Relaxed surfaces of NiIrSi (F-43m)

Miller indices refer to the conventional cell with roughly a = 5.5 Å. A slab's termination, or an adsorbate's site, needn't be the most stable one. Unless it was free, the lattice is the bulk crystal's, which may come from another functional.

A (111) slab (3 Ir, 3 Ni and 3 Si atoms), relaxed in RPBE with the first 5 atoms held:
9
Lattice="3.9034 0 0 -1.9517 3.3805 0 0 0 22.2879" pbc="T T F"
Ir 0 2.254 5.986
Si 1.952 1.127 6.685
Ni 0 0 7.523
Ir 1.952 1.127 9.097
Si 0 0 9.894
Ni 0 2.254 10.681
Ir 0 0 12.285
Si 0 2.254 13.079
Ni 1.952 1.127 13.706

A (111) slab with H added as an adsorbate (1 H, 9 Ir, 9 Ni and 9 Si atoms), relaxed in RPBE with the first 15 atoms held:
28
Lattice="0 6.7609 0 -5.8552 3.3805 0 0 0 22.2879" pbc="T T F"
Ni -1.952 1.127 6.077
Ni -3.903 4.507 6.077
Ni 0 4.507 6.077
Si -3.903 2.254 6.703
Si 0 2.254 6.703
Si -1.952 5.634 6.703
Ir 0 0 7.5
Ir -1.952 3.38 7.5
Ir -3.903 6.761 7.5
Ni -3.903 2.254 9.097
Ni 0 2.254 9.097
Ni -1.952 5.634 9.097
Si 0 0 9.894
Si -1.952 3.38 9.894
Si -3.903 6.761 9.894
Ir -1.943 1.132 10.682
Ir -3.912 4.513 10.682
Ir 0 4.497 10.682
Ni -1.963 3.387 12.265
Ni 0 6.747 12.265
Ni -3.892 6.768 12.265
Si -3.869 4.488 13.092
Si 0 4.547 13.092
Si -1.986 7.868 13.092
Ir 0 2.254 13.683
Ir -3.903 2.254 13.818
Ir -1.952 5.634 13.818
H 0 2.254 15.263

A (111) slab with H added as an adsorbate (1 H, 9 Ir, 9 Ni and 9 Si atoms), relaxed in RPBE with the first 15 atoms held:
28
Lattice="0 6.7609 0 -5.8552 3.3805 0 0 0 22.2879" pbc="T T F"
Ni -1.952 1.127 6.077
Ni -3.903 4.507 6.077
Ni 0 4.507 6.077
Si -3.903 2.254 6.703
Si 0 2.254 6.703
Si -1.952 5.634 6.703
Ir 0 0 7.5
Ir -1.952 3.38 7.5
Ir -3.903 6.761 7.5
Ni -3.903 2.254 9.097
Ni 0 2.254 9.097
Ni -1.952 5.634 9.097
Si 0 0 9.894
Si -1.952 3.38 9.894
Si -3.903 6.761 9.894
Ir -3.895 4.512 10.641
Ir -1.961 1.134 10.689
Ir -5.854 7.877 10.689
Ni -0.016 6.752 12.202
Ni -1.914 3.356 12.313
Ni -3.906 6.806 12.313
Si -3.8 4.567 12.992
Si -2.01 1.167 13.124
Si -5.85 7.817 13.124
Ir -4.033 2.403 13.846
Ir -5.791 5.447 13.846
Ir -1.887 5.671 13.805
H -4.965 3.894 14.655

A (111) slab with CO added as an adsorbate (1 C, 9 Ir, 9 Ni, 1 O and 9 Si atoms), relaxed in RPBE with the first 15 atoms held:
29
Lattice="0 6.7609 0 -5.8552 3.3805 0 0 0 22.2879" pbc="T T F"
Ni -1.952 1.127 6.077
Ni -3.903 4.507 6.077
Ni 0 4.507 6.077
Si -3.903 2.254 6.703
Si 0 2.254 6.703
Si -1.952 5.634 6.703
Ir 0 0 7.5
Ir -1.952 3.38 7.5
Ir -3.903 6.761 7.5
Ni -3.903 2.254 9.097
Ni 0 2.254 9.097
Ni -1.952 5.634 9.097
Si 0 0 9.894
Si -1.952 3.38 9.894
Si -3.903 6.761 9.894
Ir -1.944 1.131 10.689
Ir -3.911 4.512 10.689
Ir 0 4.498 10.689
Ni 0 0.011 12.268
Ni -1.943 3.375 12.268
Ni -3.913 6.756 12.268
Si -3.869 4.488 13.096
Si 0 4.545 13.096
Si -1.986 7.869 13.096
Ir -3.904 2.254 13.813
Ir 0 2.253 13.805
Ir -1.951 5.634 13.813
C -5.854 5.638 15.668
O -5.854 5.639 16.832

A (111) slab with CO added as an adsorbate (1 C, 9 Ir, 9 Ni, 1 O and 9 Si atoms), relaxed in RPBE with the first 15 atoms held:
29
Lattice="0 6.7609 0 -5.8552 3.3805 0 0 0 22.2879" pbc="T T F"
Ir -3.903 2.254 5.986
Ir 0 2.254 5.986
Ir -1.952 5.634 5.986
Si -1.952 1.127 6.685
Si -3.903 4.507 6.685
Si 0 4.507 6.685
Ni 0 0 7.523
Ni -1.952 3.38 7.523
Ni -3.903 6.761 7.523
Ir -1.952 1.127 9.097
Ir -3.903 4.507 9.097
Ir 0 4.507 9.097
Si 0 0 9.894
Si -1.952 3.38 9.894
Si -3.903 6.761 9.894
Ni -3.903 2.253 10.679
Ni 0 2.254 10.679
Ni -1.951 5.634 10.679
Ir -5.84 3.389 12.281
Ir -1.967 3.389 12.281
Ir -3.904 6.744 12.281
Si -3.904 2.259 13.088
Si -5.851 5.632 13.088
Si -1.956 5.632 13.088
Ni -1.952 1.127 13.688
Ni 0 4.507 13.688
Ni -3.903 4.507 13.94
C -3.906 4.506 15.739
O -3.908 4.505 16.896
